Relaxed structures: P63/mmc LaSeF(0001) on P63/mmc WSe2(0001)

4 cells of LaSeF(0001) on 7 of WSe2(0001), with [1-210] along [5-4-10]; the film is strained by +3.8% and +3.8% in the plane and −3.2% along its normal. The learned potential PET-MAD placed the film on the substrate, for up to three pairs of terminations. DFT then relaxed up to 6 Å on each side of the interface, with the rest of the substrate held and the rest of the film rigid, and the same atoms of each slab alone.

The interface (20 F, 20 La, 76 Se and 28 W atoms), relaxed in r2SCAN+rVV10:
144
Lattice="-1.6497 8.5719 0 -6.5986 -5.7146 0 0 0 60.48" pbc="T T F"
Se -6.592 -1.912 6.978
Se -3.293 -1.912 6.978
Se -4.942 0.946 6.978
Se -1.643 0.946 6.978
Se -6.592 3.803 6.978
Se -3.293 3.803 6.978
Se -1.643 6.66 6.978
W -6.595 -3.817 8.641
W -4.945 -0.959 8.641
W -1.646 -0.959 8.641
W -6.595 1.898 8.641
W -3.296 1.898 8.641
W -4.945 4.755 8.641
W -1.646 4.755 8.641
Se -6.595 -1.912 10.302
Se -3.296 -1.912 10.302
Se -4.945 0.945 10.302
Se -1.646 0.945 10.302
Se -6.595 3.803 10.302
Se -3.296 3.803 10.302
Se -1.646 6.66 10.302
Se -6.599 -3.81 13.618
Se -4.949 -0.952 13.618
Se -1.65 -0.952 13.618
Se -6.599 1.905 13.618
Se -3.299 1.905 13.618
Se -4.949 4.762 13.618
Se -1.65 4.762 13.618
W -6.599 -1.905 15.284
W -3.299 -1.905 15.284
W -4.949 0.952 15.284
W -1.65 0.952 15.284
W -6.599 3.81 15.284
W -3.299 3.81 15.284
W -1.65 6.667 15.284
Se -6.599 -3.81 16.95
Se -4.949 -0.952 16.95
Se -1.65 -0.952 16.95
Se -6.599 1.905 16.95
Se -3.299 1.905 16.95
Se -4.949 4.762 16.95
Se -1.65 4.762 16.95
Se -6.599 -1.905 20.159
Se -3.299 -1.905 20.159
Se -4.949 0.952 20.159
Se -1.65 0.952 20.159
Se -6.599 3.81 20.159
Se -3.299 3.81 20.159
Se -1.65 6.667 20.159
W -6.599 -3.81 21.825
W -4.949 -0.952 21.825
W -1.65 -0.952 21.825
W -6.599 1.905 21.825
W -3.299 1.905 21.825
W -4.949 4.762 21.825
W -1.65 4.762 21.825
Se -6.599 -1.905 23.492
Se -3.299 -1.905 23.492
Se -4.949 0.952 23.492
Se -1.65 0.952 23.492
Se -6.599 3.81 23.492
Se -3.299 3.81 23.492
Se -1.65 6.667 23.492
Se -6.546 -3.792 26.73
Se -4.907 -0.936 26.72
Se -1.603 -0.937 26.732
Se -6.552 1.922 26.739
Se -3.246 1.929 26.721
Se -4.906 4.779 26.726
Se -1.6 4.792 26.729
W -6.554 -1.885 28.394
W -3.266 -1.889 28.389
W -4.887 0.962 28.389
W -1.599 0.975 28.388
W -6.547 3.831 28.401
W -3.247 3.839 28.388
W -1.605 6.683 28.408
Se -6.526 1.914 30.048
Se -3.242 1.942 30.043
Se -6.552 -3.789 30.066
Se -4.908 -0.938 30.061
Se -1.627 -0.934 30.052
Se -4.897 4.784 30.066
Se -1.602 4.781 30.072
F -1.61 7.952 32.519
F -4.143 0.693 32.557
La -1.901 0.452 33.478
La -6.02 1.883 33.513
Se -5.958 -4.579 35.018
Se -3.458 2.566 34.989
Se -2.623 -1.677 35.09
Se -6.763 -0.259 35.091
F -5.11 -2.191 37.041
F -1.799 0.732 37.022
F -5.909 2.161 36.995
La -0.976 3.086 37.027
La -5.1 4.518 37.028
F -2.644 4.949 37.042
La -4.285 0.192 37.062
La -1.816 7.338 37.064
Se -5.928 -4.547 39.032
Se -2.629 -1.69 39.032
Se -6.753 -0.261 39.032
Se -3.454 2.596 39.032
La -5.103 -2.166 41.015
F -4.278 0.215 41.015
La -1.804 0.691 41.015
La -5.928 2.12 41.015
F -0.979 3.072 41.015
F -5.103 4.501 41.015
La -2.629 4.977 41.015
F -1.804 7.358 41.015
Se -5.928 -4.547 42.998
Se -2.629 -1.69 42.998
Se -6.753 -0.261 42.998
Se -3.454 2.596 42.998
F -5.103 -2.166 44.98
La -4.278 0.215 44.98
F -1.804 0.691 44.98
F -5.928 2.12 44.98
La -0.979 3.072 44.98
La -5.103 4.501 44.98
F -2.629 4.977 44.98
La -1.804 7.358 44.98
Se -5.928 -4.547 46.963
Se -2.629 -1.69 46.963
Se -6.753 -0.261 46.963
Se -3.454 2.596 46.963
F -4.296 0.169 48.92
La -1.801 0.702 48.936
La -5.925 2.13 48.936
F -1.822 7.312 48.92
La -5.106 -2.173 48.985
F -0.965 3.109 48.978
F -5.089 4.537 48.978
La -2.631 4.97 48.985
Se -5.94 -4.587 50.888
Se -3.466 2.557 50.888
Se -2.6 -1.596 50.985
Se -6.724 -0.167 50.985
La -4.187 0.485 52.539
La -1.712 7.628 52.539
F -2.018 0.082 53.573
F -6.142 1.511 53.573

The strained slab of P63/mmc LaSeF(0001) alone (20 F, 20 La and 20 Se atoms), relaxed in r2SCAN+rVV10:
60
Lattice="-1.6497 8.5719 0 -6.5986 -5.7146 0 0 0 34.56" pbc="T T F"
F -3.995 0.917 6.677
F -8.121 2.345 6.677
La -1.831 0.497 7.741
La -5.958 1.916 7.74
Se -5.898 -4.581 9.293
Se -3.427 2.564 9.293
Se -2.565 -1.618 9.365
Se -6.692 -0.2 9.363
F -5.062 -2.162 11.309
La -4.23 0.238 11.348
F -1.734 0.776 11.318
F -5.86 2.202 11.317
La -0.92 3.124 11.316
La -5.045 4.551 11.316
F -2.588 4.981 11.309
La -1.757 7.382 11.349
Se -5.873 -4.505 13.314
Se -2.574 -1.648 13.314
Se -6.698 -0.219 13.314
Se -3.399 2.638 13.314
La -5.048 -2.124 15.296
F -4.223 0.257 15.296
La -1.749 0.733 15.296
La -5.873 2.162 15.296
F -0.924 3.114 15.296
F -5.048 4.543 15.296
La -2.574 5.019 15.296
F -1.749 7.4 15.296
Se -5.873 -4.505 17.279
Se -2.574 -1.648 17.279
Se -6.698 -0.219 17.279
Se -3.399 2.638 17.279
F -5.048 -2.124 19.262
La -4.223 0.257 19.262
F -1.749 0.733 19.262
F -5.873 2.162 19.262
La -0.924 3.114 19.262
La -5.048 4.543 19.262
F -2.574 5.019 19.262
La -1.749 7.4 19.262
Se -5.873 -4.505 21.245
Se -2.574 -1.648 21.245
Se -6.698 -0.219 21.245
Se -3.399 2.638 21.245
F -4.241 0.211 23.201
La -1.746 0.744 23.217
La -5.87 2.172 23.217
F -1.767 7.354 23.201
La -5.051 -2.131 23.267
F -0.91 3.151 23.259
F -5.035 4.579 23.259
La -2.576 5.012 23.267
Se -5.885 -4.545 25.17
Se -3.411 2.599 25.17
Se -2.545 -1.554 25.266
Se -6.669 -0.125 25.266
La -4.132 0.527 26.821
La -1.657 7.67 26.821
F -1.963 0.124 27.854
F -6.087 1.553 27.854

The interface (20 F, 20 La, 76 Se and 28 W atoms), relaxed in r2SCAN+rVV10:
144
Lattice="-1.6497 8.5719 0 -6.5986 -5.7146 0 0 0 60.48" pbc="T T F"
Se -6.592 -1.912 7.467
Se -3.293 -1.912 7.467
Se -4.942 0.946 7.467
Se -1.643 0.946 7.467
Se -6.592 3.803 7.467
Se -3.293 3.803 7.467
Se -1.643 6.66 7.467
W -6.595 -3.817 9.13
W -4.945 -0.959 9.13
W -1.646 -0.959 9.13
W -6.595 1.898 9.13
W -3.296 1.898 9.13
W -4.945 4.755 9.13
W -1.646 4.755 9.13
Se -6.595 -1.912 10.791
Se -3.296 -1.912 10.791
Se -4.945 0.945 10.791
Se -1.646 0.945 10.791
Se -6.595 3.803 10.791
Se -3.296 3.803 10.791
Se -1.646 6.66 10.791
Se -6.599 -3.81 14.107
Se -4.949 -0.952 14.107
Se -1.65 -0.952 14.107
Se -6.599 1.905 14.107
Se -3.299 1.905 14.107
Se -4.949 4.762 14.107
Se -1.65 4.762 14.107
W -6.599 -1.905 15.773
W -3.299 -1.905 15.773
W -4.949 0.952 15.773
W -1.65 0.952 15.773
W -6.599 3.81 15.773
W -3.299 3.81 15.773
W -1.65 6.667 15.773
Se -6.599 -3.81 17.439
Se -4.949 -0.952 17.439
Se -1.65 -0.952 17.439
Se -6.599 1.905 17.439
Se -3.299 1.905 17.439
Se -4.949 4.762 17.439
Se -1.65 4.762 17.439
Se -6.599 -1.905 20.648
Se -3.299 -1.905 20.648
Se -4.949 0.952 20.648
Se -1.65 0.952 20.648
Se -6.599 3.81 20.648
Se -3.299 3.81 20.648
Se -1.65 6.667 20.648
W -6.599 -3.81 22.315
W -4.949 -0.952 22.315
W -1.65 -0.952 22.315
W -6.599 1.905 22.315
W -3.299 1.905 22.315
W -4.949 4.762 22.315
W -1.65 4.762 22.315
Se -6.599 -1.905 23.981
Se -3.299 -1.905 23.981
Se -4.949 0.952 23.981
Se -1.65 0.952 23.981
Se -6.599 3.81 23.981
Se -3.299 3.81 23.981
Se -1.65 6.667 23.981
Se -3.321 1.877 27.249
Se -6.613 -3.834 27.257
Se -4.971 -0.979 27.258
Se -1.677 -0.985 27.251
Se -6.621 1.88 27.253
Se -4.972 4.737 27.258
Se -1.67 4.731 27.253
W -6.621 -1.932 28.924
W -3.325 -1.933 28.928
W -4.971 0.927 28.92
W -1.667 0.921 28.91
W -6.618 3.781 28.926
W -3.32 3.779 28.919
W -1.674 6.634 28.914
Se -6.622 -3.838 30.592
Se -4.977 -0.971 30.587
Se -1.666 -0.98 30.581
Se -6.631 1.872 30.58
Se -3.307 1.871 30.572
Se -4.967 4.731 30.589
Se -1.675 4.734 30.592
Se -4.828 2.198 33.623
Se -3.686 -1.986 33.757
F -2.051 5.898 34.443
F -1.902 2.646 34.885
F -6.706 4.026 35.185
La -3.901 4.511 35.191
La -3.335 0.434 35.322
La -6.231 -2.57 35.419
F -5.734 -0.255 35.385
La -7.119 1.655 35.401
Se -0.752 0.6 37.235
Se -3.915 -2.202 37.402
Se -4.782 2.17 37.397
Se -1.508 4.923 37.399
F -6.443 -2.67 39.354
La -5.618 -0.289 39.354
F -3.144 0.187 39.354
F -7.268 1.616 39.354
La -2.319 2.568 39.354
La -6.443 3.997 39.354
F -3.969 4.473 39.354
La -3.144 6.854 39.354
Se -3.969 -2.194 41.337
Se -0.669 0.663 41.337
Se -4.794 2.092 41.337
Se -1.494 4.949 41.337
La -6.443 -2.67 43.32
F -5.618 -0.289 43.32
La -3.144 0.187 43.32
La -7.268 1.616 43.32
F -2.319 2.568 43.32
F -6.443 3.997 43.32
La -3.969 4.473 43.32
F -3.144 6.854 43.32
Se -3.969 -2.194 45.303
Se -0.669 0.663 45.303
Se -4.794 2.092 45.303
Se -1.494 4.949 45.303
F -6.443 -2.67 47.286
La -5.618 -0.289 47.286
F -3.144 0.187 47.286
F -7.268 1.616 47.286
La -2.319 2.568 47.286
La -6.443 3.997 47.286
F -3.969 4.473 47.286
La -3.144 6.854 47.286
Se -0.611 0.672 49.245
Se -1.435 4.958 49.245
Se -4.044 -2.206 49.304
Se -4.869 2.08 49.304
La -3.006 0.209 51.112
La -3.83 4.495 51.112
F -2.465 2.534 51.233
F -3.29 6.82 51.233
La -6.596 -2.709 51.484
La -7.42 1.577 51.484
F -5.212 -0.203 51.811
F -6.037 4.083 51.811
Se -0.744 0.639 53.031
Se -1.569 4.925 53.031

The strained slab of P63/mmc LaSeF(0001) alone (20 F, 20 La and 20 Se atoms), relaxed in r2SCAN+rVV10:
60
Lattice="-1.6497 8.5719 0 -6.5986 -5.7146 0 0 0 33.6" pbc="T T F"
Se -4.84 2.184 7.077
Se -3.754 -2.012 7.232
F -2.101 5.944 7.997
F -1.893 2.632 8.396
F -6.67 4.014 8.747
La -3.942 4.5 8.686
La -3.346 0.417 8.778
F -5.732 -0.262 8.921
La -7.105 1.647 8.942
La -6.231 -2.586 8.989
Se -0.758 0.586 10.746
Se -3.904 -2.209 10.922
Se -4.764 2.155 10.903
Se -1.508 4.911 10.922
F -6.442 -2.682 12.878
La -5.617 -0.301 12.878
F -3.143 0.175 12.878
F -7.267 1.604 12.878
La -2.318 2.556 12.878
La -6.442 3.985 12.878
F -3.967 4.461 12.878
La -3.143 6.842 12.878
Se -3.967 -2.206 14.861
Se -0.668 0.651 14.861
Se -4.792 2.08 14.861
Se -1.493 4.937 14.861
La -6.442 -2.682 16.844
F -5.617 -0.301 16.844
La -3.143 0.175 16.844
La -7.267 1.604 16.844
F -2.318 2.556 16.844
F -6.442 3.985 16.844
La -3.967 4.461 16.844
F -3.143 6.842 16.844
Se -3.967 -2.206 18.827
Se -0.668 0.651 18.827
Se -4.792 2.08 18.827
Se -1.493 4.937 18.827
F -6.442 -2.682 20.809
La -5.617 -0.301 20.809
F -3.143 0.175 20.809
F -7.267 1.604 20.809
La -2.318 2.556 20.809
La -6.442 3.985 20.809
F -3.967 4.461 20.809
La -3.143 6.842 20.809
Se -4.042 -2.218 22.828
Se -0.609 0.66 22.768
Se -4.867 2.068 22.828
Se -1.434 4.946 22.768
La -3.004 0.197 24.635
La -3.829 4.483 24.635
F -2.463 2.522 24.757
F -3.288 6.808 24.757
La -6.594 -2.721 25.008
La -7.419 1.565 25.008
F -5.211 -0.215 25.335
F -6.036 4.072 25.335
Se -0.743 0.627 26.554
Se -1.568 4.913 26.554
